Relaxed structures from a DFT study of one Co atom on free-standing graphene with a six-atom hole (one ring) whose 6 rim atoms each carry one H

They can include metastable forms and reference structures, such as a clean host or a free molecule. Learned potentials proposed many of the starting structures, and made any amorphous part.

A slab (C66H6), relaxed in r2SCAN+rVV10:
72
Lattice="14.7285 0 0 -7.3642 12.7552 0 0 0 14" pbc="T T F"
C 3.684 0.723 6.996
C 6.14 0.708 6.999
C 8.583 0.708 7.001
C 11.039 0.723 7.002
H 1.571 0.909 6.991
H 13.153 0.909 6.997
C 2.503 1.447 6.993
C 4.913 1.422 6.997
C 7.362 1.415 7
C 9.81 1.422 7.002
C 12.221 1.447 6.999
H -0.002 1.817 6.99
C 2.466 2.832 6.994
C 4.909 2.836 6.998
C 7.362 2.839 7
C 9.815 2.836 7.001
C 12.257 2.832 6.998
C -0.002 2.893 6.992
C 3.687 3.547 6.996
C 6.139 3.546 7
C 8.584 3.546 7.001
C 11.037 3.546 6.999
C -1.22 3.554 6.995
C 1.215 3.554 6.993
C -1.229 4.968 6.997
C 1.224 4.968 6.996
C 3.682 4.966 6.998
C 6.138 4.959 7.001
C 8.586 4.959 7.001
C 11.042 4.966 6.999
C -2.461 5.674 6.998
C -0.003 5.672 6.997
C 2.455 5.674 6.998
C 4.905 5.67 7
C 7.362 5.664 7.002
C 9.818 5.67 7.001
C -2.459 7.086 6.999
C -0.003 7.092 6.998
C 2.454 7.086 7
C 4.903 7.082 7.002
C 7.362 7.084 7.003
C 9.82 7.082 7.001
C -3.683 7.79 7
C -1.227 7.797 6.999
C 1.221 7.797 6.999
C 3.677 7.79 7.002
C 6.135 7.788 7.004
C 8.588 7.788 7.003
C -3.678 9.21 7
C -1.225 9.21 6.999
C 1.22 9.21 7
C 3.672 9.209 7.004
C 6.144 9.202 7.006
C 8.579 9.201 7.004
C -4.898 9.924 7.002
C -2.456 9.92 6.999
C -0.003 9.917 7
C 2.45 9.92 7.003
C 4.893 9.924 7.007
C 7.361 9.862 7.007
H 7.361 10.939 7.01
C -4.862 11.309 7.001
C -2.451 11.334 6.998
C -0.003 11.34 7
C 2.446 11.334 7.003
C 4.856 11.309 7.007
H -5.794 11.847 7.002
H 5.788 11.847 7.01
C -3.68 12.033 6.998
C -1.224 12.048 6.999
C 1.219 12.048 7.001
C 3.675 12.033 7.004

A slab (C66CoH6, net moment 1 μB), relaxed in r2SCAN+rVV10:
73
Lattice="14.7285 0 0 -7.3642 12.7552 0 0 0 14" pbc="T T F"
H 1.592 0.991 5.989
H -5.772 11.765 5.984
C 3.701 0.718 6.399
C -4.894 11.324 6.444
C -3.663 12.038 6.396
C 2.469 1.431 6.451
C 6.147 0.709 6.614
C 4.924 1.425 6.557
C 2.46 2.845 6.596
C 4.912 2.833 6.635
C -4.903 9.91 6.585
C -2.452 9.923 6.634
C -2.44 11.331 6.556
C -1.217 12.047 6.614
C 8.588 0.707 6.75
C 7.366 1.416 6.694
C 7.364 2.836 6.712
C 0.004 2.889 6.744
C 3.676 3.544 6.655
C 6.138 3.542 6.695
C 8.587 3.544 6.75
C 1.223 3.56 6.672
C 1.228 4.974 6.71
C 3.679 4.966 6.713
C 6.138 4.957 6.726
C 8.589 4.955 6.744
C -0.001 5.675 6.74
C 2.458 5.677 6.72
C 4.906 5.67 6.733
C 7.362 5.66 6.736
C 9.821 5.664 6.745
C -2.458 7.086 6.734
C -0.002 7.096 6.741
C 2.457 7.091 6.745
C 7.363 7.081 6.73
C 9.822 7.078 6.715
C -3.685 7.789 6.709
C -1.226 7.798 6.729
C 1.225 7.801 6.745
C 6.139 7.787 6.747
C 8.592 7.781 6.699
C -3.688 9.211 6.65
C -1.226 9.213 6.695
C 1.223 9.212 6.748
C 8.586 9.195 6.656
C 0 9.92 6.712
C 7.368 9.865 6.722
C 0.002 11.34 6.694
C 9.814 1.42 6.8
H 0.02 1.813 6.787
C 9.818 2.834 6.786
C 12.262 2.829 6.833
C 11.041 3.544 6.798
C -1.212 3.55 6.788
C -1.225 4.968 6.761
C 11.044 4.963 6.767
C -2.457 5.674 6.76
C 4.907 7.082 6.753
C 3.68 7.793 6.761
C 3.677 9.211 6.788
C 6.152 9.205 6.765
C 2.454 9.921 6.781
C 4.898 9.927 6.813
H 7.382 10.942 6.761
C 2.45 11.336 6.798
C 1.224 12.048 6.75
C 11.042 0.722 6.857
H 13.157 0.911 6.946
C 12.226 1.447 6.887
C 4.862 11.309 6.864
H 5.794 11.846 6.906
C 3.678 12.034 6.851
Co -4.939 12.752 8.016

A slab (C66CoH6, net moment 1 μB), relaxed in r2SCAN+rVV10:
73
Lattice="14.7285 0 0 -7.3642 12.7552 0 0 0 14" pbc="T T F"
H 7.283 10.909 5.982
H -5.728 11.903 5.987
C 8.574 9.22 6.398
C -4.911 9.939 6.401
C 7.34 9.93 6.446
C -4.91 11.362 6.453
C 7.347 7.115 6.636
C 9.804 7.107 6.616
C -3.696 7.816 6.617
C 8.573 7.808 6.557
C -3.688 9.233 6.561
C 6.111 9.231 6.59
C -2.474 9.947 6.64
C -3.69 12.076 6.6
C 6.126 0.74 6.726
C 3.674 0.751 6.677
C 2.485 1.471 6.749
C 4.902 1.453 6.715
C 4.895 2.868 6.745
C 6.124 3.579 6.746
C 6.121 4.99 6.732
C 8.571 4.99 6.715
C 4.888 5.701 6.739
C 7.346 5.698 6.697
C 9.802 5.697 6.696
C -2.475 7.113 6.698
C 4.884 7.115 6.714
C -1.246 7.825 6.716
C 1.202 7.824 6.749
C 3.657 7.818 6.721
C 6.114 7.829 6.654
C -1.247 9.24 6.7
C 1.199 9.239 6.743
C 3.651 9.235 6.708
C -0.022 9.947 6.733
C 2.43 9.948 6.74
C 4.873 9.946 6.667
C 4.844 11.337 6.738
C -2.477 11.373 6.662
C -0.021 11.371 6.741
C -1.243 12.081 6.72
C 8.569 0.74 6.771
C 11.026 0.751 6.834
H 1.56 0.92 6.792
C 7.35 1.448 6.752
C 9.796 1.451 6.8
C 2.449 2.855 6.793
C 7.348 2.869 6.751
C 9.799 2.865 6.79
C 1.198 3.58 6.841
C 3.67 3.575 6.765
C 8.57 3.576 6.754
C 11.022 3.575 6.807
C -1.247 4.995 6.807
C 1.206 4.995 6.803
C 3.666 4.994 6.764
C 11.027 4.994 6.755
C -2.477 5.7 6.755
C -0.02 5.699 6.791
C 2.436 5.702 6.772
C -0.021 7.12 6.755
C 2.432 7.112 6.75
C 2.43 11.362 6.761
H 5.784 11.863 6.778
C 1.203 12.076 6.764
C 3.664 12.059 6.785
H 13.134 0.934 6.949
C 12.204 1.473 6.892
C -0.018 2.921 6.897
C 12.241 2.861 6.867
C -1.238 3.583 6.869
H -0.016 1.846 6.957
Co 8.552 10.683 8.018

A slab (C66CoH6, net moment 3 μB), relaxed in r2SCAN+rVV10:
73
Lattice="14.7285 0 0 -7.3642 12.7552 0 0 0 14" pbc="T T F"
C 11.023 0.733 6.038
H 13.136 0.919 5.998
C 12.205 1.457 6.021
H -0.019 1.827 6.046
C 12.24 2.842 6.038
C -1.237 3.565 6.049
H 5.772 11.857 6.047
C 3.658 12.043 6.049
C 6.126 0.723 6.131
C 8.567 0.72 6.079
C 7.348 1.429 6.1
C 9.794 1.432 6.059
C 2.447 2.841 6.118
C 4.893 2.849 6.122
C 7.346 2.85 6.096
C 9.798 2.846 6.065
C -0.019 2.904 6.056
C 1.198 3.564 6.082
C 3.668 3.557 6.115
C 6.123 3.558 6.104
C 8.568 3.556 6.084
C 11.021 3.556 6.059
C -1.246 4.978 6.07
C 1.207 4.979 6.084
C 3.664 4.976 6.1
C 6.12 4.969 6.101
C 8.568 4.968 6.097
C 11.024 4.975 6.079
C -2.478 5.684 6.084
C -0.019 5.681 6.08
C 2.438 5.684 6.093
C 4.888 5.681 6.1
C 7.344 5.673 6.104
C 9.801 5.676 6.101
C -2.477 7.094 6.11
C -0.018 7.102 6.096
C 2.438 7.096 6.092
C 4.887 7.093 6.1
C 7.343 7.093 6.123
C 9.801 7.088 6.131
C -3.703 7.79 6.13
C -1.241 7.806 6.119
C 1.206 7.807 6.096
C 3.66 7.8 6.093
C 6.117 7.799 6.115
C 1.204 9.219 6.096
C 3.656 9.219 6.083
C 6.127 9.214 6.118
C -0.017 9.926 6.119
C 2.434 9.93 6.08
C 4.876 9.935 6.082
C 2.43 11.344 6.07
C 4.839 11.319 6.057
C -0.018 11.353 6.11
C -1.234 12.066 6.13
C 1.203 12.058 6.084
C 3.67 0.741 6.202
H 1.556 0.907 6.153
C 4.899 1.437 6.152
C 2.483 1.456 6.163
C 8.569 7.793 6.153
C -3.705 9.212 6.177
C -1.234 9.215 6.156
C 8.557 9.206 6.202
C -2.466 9.927 6.215
C 7.344 9.876 6.162
H 7.356 10.953 6.152
C -2.467 11.357 6.177
C -4.929 9.919 6.263
C -3.691 12.063 6.264
C -4.872 11.316 6.512
H -5.786 11.844 6.723
Co -3.643 10.606 8.002

A slab (C66CoH6, net moment 1 μB), relaxed in r2SCAN+rVV10:
73
Lattice="14.7285 0 0 -7.3642 12.7552 0 0 0 14" pbc="T T F"
Co 2.408 -0.001 5.986
H 13.137 0.911 7.079
C 12.205 1.447 7.129
C 4.841 11.308 7.13
H 5.773 11.845 7.076
C 11.022 0.721 7.153
C 9.794 1.42 7.21
H -0.001 1.813 7.219
C 9.797 2.834 7.226
C 12.242 2.829 7.18
C 11.02 3.545 7.214
C -1.232 3.55 7.225
C 11.023 4.963 7.243
C 3.659 7.793 7.245
C 3.656 9.211 7.217
C 6.132 9.205 7.229
C 2.433 9.921 7.228
C 4.878 9.926 7.183
H 7.363 10.942 7.228
C 2.43 11.336 7.212
C 3.658 12.034 7.154
C 8.568 0.707 7.262
C 7.346 1.416 7.318
C 7.344 2.836 7.3
C -0.017 2.89 7.265
C 6.118 3.542 7.316
C 8.567 3.544 7.261
C 1.202 3.56 7.337
C -1.246 4.968 7.252
C 1.207 4.974 7.301
C 3.659 4.966 7.297
C 6.118 4.957 7.282
C 8.568 4.955 7.266
C -2.477 5.674 7.252
C -0.021 5.675 7.272
C 2.437 5.677 7.291
C 4.886 5.67 7.276
C 7.341 5.66 7.272
C 9.801 5.664 7.264
C -2.479 7.086 7.276
C -0.023 7.095 7.272
C 2.436 7.091 7.265
C 4.887 7.082 7.253
C 7.343 7.081 7.274
C 9.801 7.078 7.292
C -3.705 7.789 7.299
C -1.246 7.798 7.284
C 1.205 7.801 7.267
C 6.119 7.787 7.254
C 8.572 7.781 7.304
C -1.246 9.213 7.318
C 1.203 9.212 7.263
C 8.566 9.196 7.341
C -0.02 9.92 7.302
C 7.348 9.866 7.271
C -0.018 11.34 7.32
C 1.204 12.048 7.263
C 6.126 0.709 7.398
C 2.44 2.845 7.412
C 4.892 2.833 7.374
C 3.656 3.544 7.353
C -3.708 9.211 7.356
C -4.924 9.91 7.415
C -2.472 9.923 7.377
C -1.238 12.046 7.399
C 4.904 1.425 7.453
C -2.46 11.33 7.455
C 3.681 0.718 7.607
C 2.449 1.431 7.553
C -4.915 11.324 7.556
C -3.683 12.037 7.609
H 1.571 0.99 8.013
H -5.794 11.766 8.014

A slab (C66CoH6, net moment 3 μB), relaxed in r2SCAN+rVV10:
73
Lattice="14.7285 0 0 -7.3642 12.7552 0 0 0 14" pbc="T T F"
Co -1.169 2.064 5.985
C 7.406 9.824 7.138
H 7.404 10.9 7.091
C -4.817 11.271 7.135
H -5.748 11.81 7.086
C 3.723 0.685 7.228
H 1.604 0.883 7.223
C 4.952 7.043 7.245
C 7.408 7.045 7.228
C 6.181 7.749 7.217
C 8.634 7.749 7.213
C -3.635 9.169 7.214
C 6.19 9.165 7.187
C 8.625 9.162 7.159
C -4.854 9.883 7.159
C -2.412 9.879 7.228
C 4.938 9.89 7.231
C -2.408 11.294 7.217
H 5.827 11.825 7.225
C -3.638 11.993 7.185
C -1.181 12.005 7.245
C 6.185 0.669 7.253
C 8.631 0.663 7.297
C 2.543 1.408 7.268
C 4.958 1.383 7.253
C 7.408 1.373 7.275
C 2.514 2.798 7.338
C 4.957 2.797 7.272
C 7.409 2.797 7.281
C 3.737 3.51 7.302
C 6.189 3.505 7.27
C 8.634 3.505 7.314
C 3.731 4.927 7.29
C 6.186 4.921 7.265
C 8.633 4.919 7.298
C 2.504 5.629 7.296
C 4.956 5.633 7.264
C 7.409 5.625 7.261
C 9.862 5.631 7.317
C -2.415 7.047 7.317
C 0.041 7.047 7.314
C 2.5 7.043 7.275
C 9.865 7.044 7.262
C -3.639 7.751 7.262
C -1.184 7.755 7.299
C 1.267 7.754 7.282
C 3.722 7.75 7.253
C -1.182 9.168 7.262
C 1.263 9.165 7.271
C 3.717 9.17 7.255
C 0.039 9.875 7.266
C 2.493 9.877 7.274
C 0.038 11.297 7.265
C 2.485 11.291 7.304
C 4.902 11.274 7.27
C 1.262 12.005 7.291
C 3.713 11.994 7.34
C 11.077 0.669 7.413
C 9.864 1.372 7.353
C 9.862 2.798 7.373
C 1.277 3.513 7.413
C 1.274 4.916 7.353
C 11.084 4.929 7.395
C -2.417 5.637 7.395
C 0.04 5.63 7.373
C 11.075 3.512 7.451
C -1.185 4.937 7.451
C 12.297 1.383 7.554
C 0.048 2.814 7.554
C 12.299 2.806 7.606
C -1.186 3.524 7.606
H 13.119 0.843 8.012
H 0.104 1.833 8.015

A slab (C66CoH6, net moment 3 μB), relaxed in r2SCAN+rVV10:
73
Lattice="14.7285 0 0 -7.3642 12.7552 0 0 0 14" pbc="T T F"
Co -6.147 10.665 5.985
H 13.159 0.916 7.094
C 12.229 1.456 7.138
H 0.008 1.827 7.082
C 0.006 2.902 7.134
C 8.593 0.722 7.244
C 11.05 0.733 7.186
H 1.584 0.902 7.225
C 9.82 1.433 7.216
C 2.473 2.837 7.229
C 9.823 2.847 7.227
C 12.265 2.843 7.158
C -1.214 3.564 7.158
C 1.222 3.562 7.185
C 11.046 3.557 7.212
C -1.223 4.977 7.214
C 1.23 4.977 7.218
C 0.004 5.681 7.229
C 2.46 5.684 7.246
H 5.808 11.844 7.221
C 3.688 12.041 7.23
C 3.699 0.733 7.339
C 6.15 0.722 7.291
C 4.926 1.435 7.303
C 7.374 1.43 7.264
C 2.509 1.453 7.27
C 4.919 2.85 7.273
C 7.372 2.851 7.264
C 3.694 3.557 7.255
C 6.148 3.561 7.27
C 8.594 3.558 7.26
C 3.69 4.976 7.254
C 6.145 4.972 7.281
C 8.595 4.972 7.298
C 11.051 4.976 7.261
C -2.453 5.682 7.262
C 4.912 5.683 7.275
C 7.371 5.68 7.314
C 9.826 5.679 7.316
C -2.45 7.095 7.317
C 0.003 7.102 7.263
C 2.456 7.094 7.266
C 4.908 7.097 7.297
C -1.222 7.807 7.3
C 1.226 7.806 7.266
C 3.681 7.8 7.292
C -1.223 9.222 7.315
C 1.223 9.221 7.272
C 3.675 9.217 7.304
C 0.003 9.929 7.282
C 2.454 9.93 7.274
C 4.897 9.928 7.34
C 2.454 11.344 7.255
C 4.868 11.319 7.269
C 0.004 11.353 7.276
C -1.219 12.063 7.296
C 1.227 12.058 7.253
C 7.372 7.096 7.372
C 9.828 7.089 7.394
C -3.672 7.798 7.395
C 6.138 7.811 7.353
C 8.597 7.79 7.45
C 6.135 9.213 7.413
C -2.45 9.929 7.373
C -2.452 11.355 7.353
C -3.665 12.058 7.413
C -3.663 9.215 7.45
C 8.598 9.203 7.605
C -4.887 9.921 7.605
C 7.364 9.913 7.554
C -4.885 11.344 7.554
H 7.308 10.893 8.014
H -5.708 11.883 8.012

A slab (C66H6), relaxed in r2SCAN+rVV10:
72
Lattice="14.7285 0 0 -7.3642 12.7552 0 0 0 14" pbc="T T F"
C 3.688 0.723 6.949
H 1.575 0.909 6.925
C 2.506 1.447 6.942
H -5.79 11.847 6.938
C 6.144 0.708 6.978
C 8.587 0.708 7.008
C 11.043 0.722 7.04
C 4.917 1.422 6.966
C 7.365 1.415 6.992
C 9.814 1.422 7.021
C 12.224 1.447 7.045
H 0.001 1.817 6.989
C 2.47 2.832 6.962
C 4.912 2.836 6.973
C 7.365 2.838 6.993
C 9.818 2.836 7.013
C 12.261 2.832 7.023
C 0.001 2.893 6.991
C 3.69 3.547 6.973
C 6.143 3.546 6.985
C 8.587 3.546 7.001
C 11.04 3.546 7.013
C -1.217 3.554 7.007
C 1.219 3.554 6.977
C -1.226 4.968 7.001
C 1.228 4.968 6.986
C 3.685 4.966 6.985
C 6.141 4.959 6.992
C 8.589 4.959 6.999
C 11.045 4.966 7.003
C -2.458 5.674 7.001
C 0.001 5.671 6.993
C 2.459 5.674 6.988
C 4.909 5.67 6.994
C 7.365 5.663 6.997
C 9.822 5.67 6.998
C -2.456 7.085 6.993
C 0.001 7.092 6.994
C 2.457 7.085 6.998
C 4.907 7.082 7.005
C 7.365 7.084 7
C 9.823 7.082 6.993
C -3.679 7.79 6.989
C -1.223 7.797 6.992
C 1.225 7.797 6.998
C 3.681 7.79 7.007
C 6.138 7.787 7.009
C 8.592 7.788 6.994
C -3.675 9.209 6.979
C -1.221 9.209 6.987
C 1.223 9.209 7.003
C 3.676 9.209 7.019
C 6.147 9.201 7.02
C 8.583 9.201 6.991
C -4.895 9.924 6.973
C -2.452 9.92 6.977
C 0.001 9.917 6.994
C 2.453 9.92 7.016
C 4.896 9.924 7.034
C 7.365 9.862 7.009
H 7.365 10.939 7.013
C -4.858 11.309 6.952
C -2.448 11.334 6.968
C 0.001 11.34 6.993
C 2.449 11.334 7.023
C -3.677 12.033 6.952
C -1.221 12.048 6.978
C 1.222 12.048 7.008
C 3.678 12.033 7.043
H 13.156 0.909 7.062
C 4.859 11.309 7.054
H 5.791 11.846 7.075
